Relaxed surfaces of Sc3BO6 (Pnma)

Miller indices refer to the conventional cell with roughly a = 10.5 Å, b = 8.9 Å, c = 4.7 Å. A slab's termination, or an adsorbate's site, needn't be the most stable one. Unless it was free, the lattice is the bulk crystal's, which may come from another functional.

A (121) slab (16 B, 96 O and 48 Sc atoms), relaxed in r2SCAN:
160
Lattice="11.552 0 0 -3.6139 12.264 0 0 0 26.8099" pbc="T T F"
O -0.298 6.929 7.793
O 7.233 0.822 7.865
O 1.871 9.235 7.919
O -2.141 10.033 7.874
O 0.727 11.484 7.919
Sc -2.102 7.76 7.998
O 8.889 5.819 8.084
O 4.25 2.641 8.238
Sc 3.49 8.13 8.199
O 7.516 8.752 8.179
B 8.079 10.025 8.217
O 4.932 6.676 8.31
O 0.139 3.083 8.429
O 6.973 4.339 8.446
O 1.706 0.825 8.609
Sc -0.768 4.969 8.614
B 1.445 10.415 8.591
Sc 5.32 0.88 8.693
Sc 4.902 4.606 8.68
O 7.396 11.135 8.707
Sc -0.211 1.103 8.841
Sc 7.827 2.483 8.844
Sc 2.335 2.753 8.85
O 4.788 9.423 8.846
O 2.696 4.781 9.031
B 8.015 5.174 9.05
Sc 4.533 11.499 9.028
Sc -1.001 11.327 9.086
O 2.585 11.179 9.349
O 9.297 1.105 9.449
Sc 6.168 7.849 9.413
Sc 0.48 7.876 9.434
O 9.033 4.123 9.697
O 2.471 7.154 9.672
O 0.543 9.941 9.719
O 0.587 5.717 9.915
B 2.095 5.701 9.924
O -1.555 7.923 9.863
O 6.498 1.933 10.119
O 7.478 6.14 10.057
O 4.002 0.343 10.499
O 4.996 4.459 10.598
O -2.018 10.804 10.766
B 9.615 0.789 10.88
O 11.139 0.784 10.9
O 2.563 2.337 10.883
Sc 7.579 10.841 10.998
O 5.546 11.608 11.008
O 7.139 8.816 11.127
Sc 1.684 10.924 11.217
O 2.404 5.497 11.372
O 5.234 7.418 11.382
B 3.457 1.248 11.467
Sc 8.976 7.499 11.495
O 3.142 9.545 11.619
Sc 3.085 7.575 11.738
O -0.134 3.607 11.752
Sc 9.426 3.85 11.754
Sc 6.219 5.476 11.766
O 9.029 1.665 11.852
O -1.658 5.805 11.928
O 0.771 7.731 11.916
Sc 3.604 3.934 11.956
Sc 0.341 5.584 12.025
Sc 6.603 1.838 12.077
Sc 0.845 1.97 12.245
B 6.273 8.161 12.173
O 2.973 12.138 12.203
O 4.488 1.993 12.284
O 2.582 0.585 12.523
O 7.419 3.925 12.497
Sc 4.369 10.764 12.594
O 0.526 10.086 12.705
Sc -1.502 10.806 12.705
O 7.178 7.102 12.776
O -1.358 8.631 12.833
B 0.153 8.629 12.858
O 8.057 10.864 12.946
O 4.818 4.951 13.14
O 5.721 9.067 13.174
O 2.217 3.197 13.636
O 3.12 7.313 13.67
O -0.119 1.4 13.864
B 7.785 3.635 13.952
O 9.296 3.633 13.977
O 0.76 5.162 14.034
Sc 9.44 1.458 14.105
O 7.412 2.178 14.105
Sc 3.569 1.5 14.216
O 0.519 8.339 14.313
O 5.356 11.679 14.287
O 3.45 10.271 14.526
O 4.965 0.126 14.607
B 1.665 4.103 14.637
Sc 7.093 10.294 14.565
Sc 1.335 10.426 14.732
Sc 7.597 6.68 14.785
O 7.167 4.533 14.894
O 9.596 6.459 14.882
Sc 4.334 8.33 14.854
Sc 1.719 6.788 15.044
O -1.091 10.599 14.958
Sc 4.853 4.689 15.072
Sc -1.488 8.414 15.056
O 8.073 8.657 15.058
O 4.796 2.719 15.191
Sc -1.038 4.765 15.315
B 4.481 11.016 15.343
O 2.704 4.845 15.428
O 5.534 6.767 15.438
Sc 6.254 1.34 15.593
O 0.799 3.448 15.683
O 2.392 0.656 15.802
Sc 0.359 1.423 15.812
O 5.375 9.927 15.927
O -3.201 11.48 15.91
B -1.677 11.475 15.93
O 9.956 1.46 16.044
O 2.942 7.805 16.212
O 3.936 11.921 16.311
O 1.44 10.33 16.691
O 0.46 6.124 16.753
O 9.493 4.341 16.947
O 7.351 6.547 16.895
B 5.843 6.563 16.886
O 7.395 2.323 17.091
O 5.467 5.11 17.138
O -1.095 8.141 17.113
Sc 1.77 4.415 17.396
Sc 7.458 4.388 17.376
O -1.359 11.159 17.361
O 5.353 1.085 17.461
Sc 8.939 0.937 17.724
Sc 3.405 0.765 17.782
B -0.077 7.09 17.76
O 5.242 7.483 17.779
O 3.15 2.841 17.964
Sc 5.604 9.511 17.96
Sc 0.111 9.781 17.966
Sc 8.149 11.161 17.969
O 0.542 1.129 18.103
Sc 3.036 7.658 18.13
Sc 2.618 11.383 18.117
B 6.493 1.849 18.219
Sc 8.706 7.295 18.196
O 6.232 11.439 18.2
O 0.965 7.925 18.364
O 7.799 9.181 18.381
O 3.006 5.588 18.5
B -0.141 2.239 18.593
O 0.422 3.512 18.631
Sc 4.448 4.134 18.611
O 3.688 9.623 18.572
O -0.951 6.445 18.726
Sc 10.04 4.504 18.812
O 7.211 0.78 18.891
O 10.079 2.231 18.936
O 6.067 3.029 18.891
O 0.705 11.442 18.945
O 8.236 5.335 19.017

A (311) slab (16 B, 96 O and 48 Sc atoms), relaxed in r2SCAN:
160
Lattice="10.0421 0 0 -3.8061 16.1726 0 0 0 25.3913" pbc="T T F"
O 3.769 16.024 7.499
O -0.371 11.352 7.587
O 5.387 12.424 7.783
O 3.326 3.486 7.852
Sc 0.876 9.931 7.951
O 2.753 10.533 7.954
O 2.384 0.371 8.055
Sc 7.551 1.765 8.06
O 5.605 5.549 8.06
O 6.332 7.972 8.142
O 8.275 3.716 8.313
O 5.851 15.18 8.309
O 1.668 8.005 8.367
B 4.443 15.229 8.358
Sc 6.831 13.413 8.535
B -0.655 15.464 8.466
Sc 3.91 1.857 8.627
O 0.672 15.771 8.647
O 5.862 2.45 8.679
Sc 3.684 5.148 8.694
O -0.318 6.532 8.652
B 5.843 6.803 8.777
Sc 6.914 9.737 8.777
Sc 3.797 12.038 8.757
O -1.203 14.229 8.785
Sc 0.546 0.75 8.972
Sc -0.015 4.427 8.954
Sc 3.53 8.839 8.955
B 0.972 7.004 9.136
O 1.783 5.727 9.344
O 3.814 14.427 9.332
O 0.952 2.702 9.405
Sc 6.586 4.259 9.365
O 4.49 7.109 9.433
O 5.067 10.214 9.367
Sc -0.322 12.185 9.362
O -2.406 11.688 9.511
O 8.642 1.196 9.567
O 0.435 10.363 9.827
O 6.719 6.317 9.994
O 1.563 12.916 10.062
O 7.9 8.942 10.25
Sc 1.77 15.043 10.21
Sc -1.424 7.045 10.359
O 4.575 4.495 10.503
O 0.7 7.538 10.57
O 6.607 13.486 10.643
O 1.278 0.291 10.703
O 3.609 2.22 10.652
O 3.041 9.338 10.797
O -0.518 4.935 10.906
O 3.721 12.127 10.888
B -2.654 12.194 10.885
O 6.145 0.597 11.13
Sc 1.537 2.21 11.303
B 3.906 3.524 11.341
O 7.516 3.548 11.25
Sc 4.687 10.352 11.342
B 2.313 12.594 11.293
Sc 7.973 1.326 11.439
Sc 1.145 9.457 11.391
O -1.319 12.662 11.396
Sc 4.717 13.995 11.413
O 0.097 15.398 11.419
Sc 1.562 5.832 11.496
Sc 5.111 6.653 11.464
Sc -1.766 14.799 11.513
O 2.552 3.993 11.847
B 8.842 3.984 11.765
O 6.715 11.242 11.76
O 2.613 13.939 11.947
O -0.376 2.721 11.969
O 3.229 6.748 12.086
Sc 4.486 0.98 12.22
O 5.593 8.604 12.226
Sc 7.675 9.243 12.24
O 1.686 11.649 12.205
O 5.004 15.819 12.153
O -1.685 7.386 12.35
O 4.664 3.133 12.57
O -0.507 9.969 12.821
O 5.842 5.716 13.042
O 2.472 1.453 13.186
Sc 6.525 3.859 13.151
O 8.607 4.498 13.165
Sc -0.329 12.122 13.171
O 5.389 13.456 13.239
O 0.929 6.354 13.305
O 4.533 10.381 13.423
O -2.262 15.336 13.445
O 1.605 9.109 13.545
O 7.484 1.86 13.631
B 5.357 9.118 13.626
Sc -0.953 6.449 13.927
Sc 2.595 7.27 13.895
Sc 2.117 14.476 13.878
O 5.477 0.44 13.995
Sc -0.529 2.75 14.049
Sc 3.012 3.645 14
B 0.251 9.578 14.05
Sc 6.227 11.776 13.952
O 0.254 13.877 13.972
Sc 5.676 15.28 13.979
B 1.844 0.508 14.099
O 6.684 9.554 14.141
Sc 2.621 10.892 14.088
O -1.987 12.505 14.261
B 6.811 0.908 14.506
O 0.436 0.975 14.503
O 4.676 8.167 14.486
O 1.116 3.764 14.594
O 0.548 10.882 14.739
O 2.879 12.811 14.688
O 3.786 15.789 14.749
O 3.457 5.564 14.821
O -0.417 8.607 14.888
Sc 5.582 6.057 15.033
O 6.3 4.16 15.141
Sc -1.418 14.232 15.181
O 2.594 0.186 15.33
O 7.481 6.785 15.398
O 3.722 2.739 15.564
O 5.558 11.906 15.825
O 6.563 1.414 15.88
Sc 4.479 0.917 16.029
O 9.132 2.888 16.024
O -0.333 5.993 15.958
O 2.374 7.375 16.048
Sc 7.614 8.843 16.026
O 3.206 10.4 15.986
O -3.462 14.848 16.059
B 3.185 6.098 16.255
Sc 0.627 4.263 16.436
Sc 4.173 8.675 16.438
Sc 3.612 12.352 16.42
Sc 0.36 1.064 16.634
Sc 7.286 3.365 16.614
B 8.356 6.299 16.615
O 1.555 15.046 16.606
O 4.475 6.57 16.739
Sc 0.474 7.954 16.697
O -1.705 10.652 16.712
O -0.321 13.504 16.744
Sc 0.248 11.245 16.764
B 1.006 13.81 16.925
Sc 3.562 15.862 16.857
O 2.489 5.097 17.024
B 5.951 14.045 17.033
O 5.924 9.386 17.079
O 4.542 14.095 17.082
O 7.868 5.13 17.249
O -1.448 7.553 17.331
Sc 6.649 11.337 17.332
O 1.774 12.731 17.336
O 1.404 2.569 17.437
Sc 3.281 3.171 17.44
O 0.832 9.616 17.539
O 8.812 0.678 17.608
O 4.528 1.75 17.804
O 6.624 13.25 17.892

A (301) slab (16 B, 96 O and 48 Sc atoms), relaxed in r2SCAN:
160
Lattice="8.9426 0 0 0 17.3332 0 0 0 26.1523" pbc="T T F"
O 2.236 14.127 7.583
B 2.236 7.768 7.897
O 1.079 8.527 7.871
O 3.392 8.527 7.871
O 0.721 11.522 7.885
O 3.75 11.522 7.885
O 2.236 6.402 8.022
O 6.707 9.465 8.249
O 5.109 3.53 8.309
O 8.305 3.53 8.309
Sc 2.236 10.338 8.267
Sc 0.408 5.1 8.465
Sc 4.063 5.1 8.465
B 2.236 15.144 8.485
O 6.707 0.688 8.748
Sc 2.236 1.95 8.714
O 2.236 3.934 8.668
Sc 0.653 13.163 8.704
Sc 3.819 13.163 8.704
O 5.49 6.432 8.76
O 7.924 6.432 8.76
Sc 5.101 8.48 9.05
Sc 8.313 8.48 9.05
O 1.037 15.455 9.104
O 3.435 15.455 9.104
O 0.689 0.926 9.197
O 3.782 0.926 9.197
Sc 6.707 2.798 9.167
O 6.707 15.276 9.196
Sc 5.178 16.786 9.204
Sc 8.236 16.786 9.204
Sc 6.707 11.098 9.46
B 6.707 6.335 9.578
O 5.529 13.177 9.823
O 7.885 13.177 9.823
B 6.707 14.084 10.018
O 2.236 13.003 10.142
B 2.236 4.115 10.189
O 5.124 10.225 10.171
O 8.29 10.225 10.171
O 6.707 7.656 10.358
O 2.236 10.57 10.39
O 1.049 4.94 10.498
O 3.422 4.94 10.498
O 6.707 5.182 10.494
O 2.236 2.733 10.73
O 0.764 7.988 10.667
O 3.707 7.988 10.667
Sc 2.236 6.789 11.109
B 2.236 11.871 11.096
Sc 2.236 15.339 11.107
O 5.183 17.058 11.138
O 8.231 17.058 11.138
Sc 0.511 1.313 11.211
Sc 3.96 1.313 11.211
O 5.514 2.644 11.285
O 7.9 2.644 11.285
O 6.707 14.442 11.505
O 2.236 0.019 11.632
Sc 0.596 9.74 11.571
Sc 3.875 9.74 11.571
Sc 5.069 4.712 11.839
Sc 8.345 4.712 11.839
O 1.054 11.856 12.014
O 3.417 11.856 12.014
Sc 5.076 13.121 12.033
Sc 8.338 13.121 12.033
O 0.715 14.68 12.143
O 3.756 14.68 12.143
B 6.707 2.53 12.176
O 6.707 11.663 12.233
Sc 6.707 7.719 12.343
Sc 6.707 16.463 12.283
O 5.228 6.48 12.829
O 8.186 6.48 12.829
O 5.523 9.542 12.894
O 7.891 9.542 12.894
O 6.707 3.83 12.977
B 2.236 0.36 13.102
O 6.707 1.363 13.052
O 2.236 9.475 13.1
B 6.707 10.479 13.05
O 2.236 7.009 13.175
O 1.052 1.297 13.259
O 3.42 1.297 13.259
O 0.756 4.359 13.324
O 3.715 4.359 13.324
Sc 2.236 3.119 13.809
Sc 2.236 11.709 13.869
O 2.236 16.509 13.92
B 2.236 8.308 13.976
O 5.187 13.491 14.01
O 8.227 13.491 14.01
Sc 0.604 15.051 14.119
Sc 3.867 15.051 14.119
O 5.525 16.316 14.138
O 7.889 16.316 14.138
Sc 0.598 6.127 14.313
Sc 3.874 6.127 14.313
O 6.707 10.819 14.521
Sc 5.068 1.099 14.582
Sc 8.346 1.099 14.582
O 2.236 13.729 14.648
O 1.043 8.194 14.867
O 3.428 8.194 14.867
Sc 4.983 9.526 14.941
Sc 8.431 9.526 14.941
Sc 6.707 4.049 15.044
O 0.712 11.113 15.014
O 3.759 11.113 15.014
Sc 6.707 12.833 15.045
B 6.707 16.301 15.057
O 6.707 8.106 15.422
O 5.236 2.85 15.485
O 8.178 2.85 15.485
O 2.236 5.656 15.658
O 5.52 5.899 15.655
O 7.894 5.899 15.655
O 6.707 0.268 15.762
O 2.236 3.182 15.794
O 0.653 0.614 15.981
O 3.819 0.614 15.981
B 6.707 6.724 15.964
O 6.707 15.169 16.01
B 2.236 14.088 16.134
O 1.058 14.994 16.329
O 3.414 14.994 16.329
B 2.236 4.504 16.575
Sc 2.236 17.073 16.692
Sc 0.707 11.386 16.948
Sc 3.764 11.386 16.948
Sc 2.236 8.041 16.986
O 5.16 9.912 16.955
O 8.254 9.912 16.955
O 5.508 12.717 17.049
O 7.906 12.717 17.049
O 2.236 12.896 16.957
Sc 0.629 2.358 17.102
Sc 3.842 2.358 17.102
O 1.019 4.406 17.392
O 3.452 4.406 17.392
Sc 6.707 8.889 17.438
O 2.236 10.151 17.404
Sc 5.124 15.009 17.448
Sc 8.29 15.009 17.448
O 6.707 6.905 17.484
Sc 4.879 5.738 17.687
Sc 8.535 5.738 17.687
B 6.707 13.027 17.667
O 0.638 7.309 17.843
O 3.834 7.309 17.843
Sc 6.707 0.5 17.885
O 2.236 1.373 17.903
O 6.707 4.436 18.13
O 5.55 2.312 18.281
O 7.864 2.312 18.281
B 6.707 3.071 18.255
O 5.193 16.65 18.268
O 8.221 16.65 18.268
O 6.707 14.044 18.569

A (311) slab (16 B, 96 O and 48 Sc atoms), relaxed in r2SCAN:
160
Lattice="10.0421 0 0 -3.8061 16.1726 0 0 0 26.5851" pbc="T T F"
O 9.624 1.754 7.628
O -1.218 9.844 8.079
Sc 7.927 2.102 8.343
O 0.941 12.092 8.39
O 2.564 0.384 8.533
O 3.319 3.315 8.499
Sc 0.702 9.998 8.495
O 2.852 10.364 8.474
O 5.583 5.281 8.684
O 4.829 12.679 8.655
O 1.604 8.058 9.018
Sc 0.687 1.035 9.078
O 5.999 2.319 9.143
O 8.209 3.879 9.092
Sc 2.957 12.187 9.148
O 5.816 15.355 9.067
B -0.607 15.459 9.083
Sc 6.462 13.424 9.152
Sc 4.081 1.739 9.295
Sc 3.561 4.972 9.297
O -0.343 6.535 9.309
O 0.735 15.692 9.343
Sc 7.418 9.907 9.372
Sc 3.546 8.845 9.454
O -1.268 14.312 9.469
Sc -0.007 4.478 9.562
B 5.693 6.288 9.58
B 0.939 7.062 9.766
B 4.729 15.764 9.787
O 1.779 5.741 9.949
O 4.562 7.018 9.854
O 5.386 9.747 9.871
Sc -0.204 12.426 9.927
O 8.468 0.972 10.026
O -2.376 11.831 9.993
O 0.916 2.819 10.061
Sc 6.498 3.972 10.133
O 3.797 14.92 10.306
O 0.325 10.484 10.427
O 6.688 6.226 10.547
O 1.588 13.045 10.775
O -2.055 8.801 10.88
Sc -1.385 6.947 11.041
Sc 1.771 15.153 11.035
O 1.255 0.368 11.081
O 4.531 4.45 11.107
O 0.686 7.527 11.221
O 6.558 13.5 11.245
O 3.601 2.199 11.291
O 3.088 9.391 11.296
O 3.69 12.151 11.39
B -2.615 12.269 11.423
O -0.496 4.894 11.59
Sc 4.796 10.382 11.675
O 6.093 0.751 11.867
Sc 1.468 2.153 11.873
O 7.522 3.489 11.908
Sc 1.186 9.522 11.901
O -1.308 12.744 11.92
Sc -1.832 14.911 11.88
B 3.85 3.497 11.986
B 2.369 12.613 11.958
Sc 7.953 1.317 12.134
Sc 1.564 5.793 12.111
Sc 5.083 6.748 12.083
Sc 4.673 13.939 12.061
O 0.058 15.474 12.078
O 6.787 11.252 12.26
B 8.873 3.923 12.451
O 2.523 3.976 12.481
O 3.217 6.783 12.649
O -0.415 2.661 12.682
O 2.652 13.909 12.7
O 5.033 15.83 12.716
O 5.614 8.644 12.764
Sc 7.715 9.232 12.798
O 1.725 11.624 12.793
Sc 4.419 1.001 12.969
O -1.712 7.338 13.025
O 4.627 3.154 13.22
O -0.47 9.948 13.365
O 5.869 5.764 13.56
Sc -0.262 12.101 13.616
O 2.432 1.478 13.792
Sc 6.484 3.87 13.787
O 8.585 4.458 13.821
O 0.94 6.319 13.936
O 4.572 10.441 13.903
O 5.36 13.444 13.869
O -2.301 15.366 13.885
O 1.635 9.126 14.105
B 5.326 9.179 14.134
O 7.413 1.85 14.325
Sc -0.926 6.354 14.502
Sc 2.594 7.309 14.474
Sc 6.246 11.785 14.451
O 0.293 13.801 14.507
Sc 5.72 15.335 14.524
B 1.788 0.489 14.627
B 0.307 9.605 14.599
O 5.466 0.358 14.665
Sc 2.971 3.58 14.684
O 6.678 9.613 14.677
Sc 2.689 10.949 14.712
O -1.936 12.351 14.718
Sc 2.183 14.364 14.706
Sc -0.639 2.72 14.91
O 4.653 8.208 14.996
B 6.772 0.833 15.162
O 0.468 0.951 15.196
O 1.069 3.711 15.289
O 0.557 10.903 15.295
O 3.836 15.775 15.34
O 3.471 5.575 15.365
Sc 5.542 6.155 15.544
O -0.373 8.652 15.478
O 2.902 12.734 15.504
Sc -1.419 14.121 15.55
O 6.212 4.301 15.705
O 2.57 0.057 15.81
O 7.511 6.876 16.038
O 3.832 2.618 16.158
O 6.596 14.355 16.279
Sc 7.701 9.13 16.452
O 3.242 10.283 16.524
O 6.534 1.271 16.592
O 2.378 7.361 16.636
O 5.732 12.13 16.559
Sc 4.361 0.676 16.658
O 8.814 3.355 16.714
O -0.404 6.084 16.731
B 3.218 6.04 16.819
B 5.664 13.511 16.799
B -1.536 6.814 17.005
Sc 4.164 8.624 17.023
Sc 0.612 4.257 17.131
O 1.619 14.963 17.116
Sc 6.781 3.195 17.213
O -0.384 13.582 17.242
O 4.5 6.567 17.276
Sc 0.596 8.13 17.288
Sc 0.076 11.363 17.29
Sc 1.2 0.915 17.437
O -1.842 10.783 17.442
Sc 3.931 15.851 17.433
O 5.991 9.223 17.493
Sc 3.47 12.067 17.507
B 0.959 13.816 17.503
O 4.578 13.92 17.518
O 2.553 5.044 17.567
O 9.371 0.423 17.93
O -1.426 7.821 17.901
O 1.306 2.738 18.111
Sc 3.456 3.104 18.09
O 0.838 9.787 18.086
O 1.594 12.718 18.052
O 3.217 1.01 18.195
Sc 6.272 11 18.242
O 5.376 3.258 18.506
O 4.575 11.348 18.957

A (021) slab (16 B, 96 O and 48 Sc atoms), relaxed in r2SCAN:
160
Lattice="10.6101 0 0 0 12.7854 0 0 0 28.6021" pbc="T T F"
O 5.213 1.978 7.699
O 6.061 5.471 7.982
Sc 6.584 3.29 8.294
O 4.83 8.283 8.342
Sc 3.927 10.126 8.485
O 5.764 10.888 8.521
O 2.659 11.609 8.537
Sc 5.996 0.27 8.74
O 2.183 1.297 8.698
O 7.629 1.598 8.68
B 7.206 5.818 8.662
O 3.118 4.607 8.776
O 8.08 4.768 8.878
Sc 4.318 6.291 8.898
Sc 3.753 2.626 9.044
Sc 6.521 8.985 9.129
B 2.748 0.075 9.228
O 7.419 7.073 9.234
O 10.591 10.042 9.27
O 4.211 0.464 9.589
O 9.688 0.699 9.646
O 2.542 7.09 9.792
B 8.343 1.216 9.89
O 5.556 3.281 9.937
O 0.376 3.576 9.944
Sc 1.559 5.228 9.921
Sc 9.29 11.459 9.928
O 10.309 6.239 10.135
O 8.195 9.689 10.221
Sc 0.831 1.621 10.263
Sc 9.915 8.223 10.284
O 3.158 9.443 10.261
O 7.517 12.684 10.294
Sc 9.303 4.455 10.496
Sc 1.441 10.676 10.548
O 2.111 12.641 10.583
O 5.048 6.133 10.695
B 2.494 8.146 10.73
O 8.291 2.268 10.936
O 1.109 8.591 11.133
O 2.988 2.475 11.175
O 6.208 8.852 11.173
Sc 6.746 6.754 11.49
O 10.334 11.317 11.547
Sc 3.874 0.493 11.636
B 7.616 9.315 11.55
O 4.947 11.517 11.695
Sc 6.253 3.126 11.767
O 2.314 4.784 11.801
O 7.664 4.955 11.837
O 8.408 8.059 11.914
O 3.143 7.856 12.045
O 5.687 1.271 12.098
Sc 4.369 9.685 12.106
O 0.401 1.431 12.216
B 3.021 3.482 12.188
Sc 6.7 12.32 12.2
Sc 3.993 6.013 12.439
O 4.406 3.911 12.622
O 7.644 10.323 12.561
O 9.73 4.157 12.676
Sc 9.257 1.999 12.894
O 2.415 10.455 12.855
B 8.35 4.56 13.122
O 5.742 6.643 13.192
Sc 1.463 8.505 13.249
O 0.403 6.764 13.285
O 8.347 0.172 13.434
Sc 9.767 11.187 13.433
O 2.34 3.097 13.495
O 7.648 3.29 13.532
Sc 0.944 4.876 13.515
O 3.068 12.781 13.472
O 10.291 9.3 13.71
Sc 9.27 7.582 13.839
Sc 1.393 1.277 13.937
O 4.969 9.389 13.933
B 2.368 11.498 13.856
O 8.342 5.584 14.157
O 0.977 11.932 14.231
O 3.036 5.707 14.445
O 6.282 12.144 14.371
O 10.274 1.902 14.669
Sc 6.698 10.013 14.665
B 7.673 12.578 14.746
Sc 3.964 3.709 14.763
O 4.986 1.991 14.892
Sc 6.249 6.415 15.087
O 2.343 8.001 15.07
O 7.645 8.194 15.107
O 8.373 11.295 15.13
Sc 4.462 0.104 15.169
O 3.042 11.119 15.168
O 5.708 4.527 15.317
Sc 6.769 2.786 15.354
O 0.437 4.647 15.41
B 3.045 6.73 15.481
O 7.72 0.835 15.748
Sc 3.951 9.291 15.708
O 4.425 7.133 15.926
O 2.339 0.967 16.041
O 9.711 7.379 15.98
Sc 9.298 5.277 16.163
B 8.326 7.809 16.414
O 5.706 9.859 16.386
Sc 1.395 11.756 16.402
Sc 9.674 1.605 16.496
O 0.382 10.02 16.504
O 8.448 3.435 16.557
O 3.103 3.231 16.688
O 2.359 6.335 16.765
O 7.619 6.506 16.801
Sc 0.948 8.164 16.835
O 10.252 12.559 16.907
Sc 9.179 10.797 16.966
B 2.311 1.976 17.052
Sc 1.441 4.537 17.113
O 5.029 12.759 17.055
O 0.903 2.438 17.429
O 8.293 8.816 17.427
O 6.414 2.699 17.469
O 2.986 9.023 17.667
B 7.799 3.144 17.872
O 10.353 5.158 17.907
O 7.416 11.435 18.019
Sc 6.746 0.615 18.054
Sc 3.998 6.836 18.107
O 8.464 1.847 18.342
Sc 4.61 3.068 18.318
Sc 6.136 9.67 18.34
O 2.212 11.392 18.308
O 2.89 1.601 18.381
O 5.004 5.052 18.467
Sc 6.865 6.062 18.681
O 5.682 7.715 18.658
O 0.251 8.01 18.665
B 3.038 10.074 18.712
Sc 3.985 12.617 18.674
O 7.847 4.2 18.81
O 4.383 10.592 18.956
O 9.516 10.827 19.013
O 5.286 1.248 19.333
O 2.114 4.218 19.368
B 8.054 11.216 19.374
Sc 1.216 2.306 19.473
Sc 9.058 8.664 19.558
Sc 9.623 4.999 19.704
O 2.775 6.522 19.724
O 8.423 6.684 19.826
B 1.901 5.473 19.94
O 2.324 9.693 19.922
O 7.488 9.994 19.905
Sc 0.691 11.02 19.862
O 0.459 0.402 20.081
Sc 9.232 1.165 20.117
O 7.964 12.467 20.065
O 10.135 3.007 20.26
Sc 1.279 8 20.308
O 0.756 5.82 20.62
O 10.518 9.313 20.903
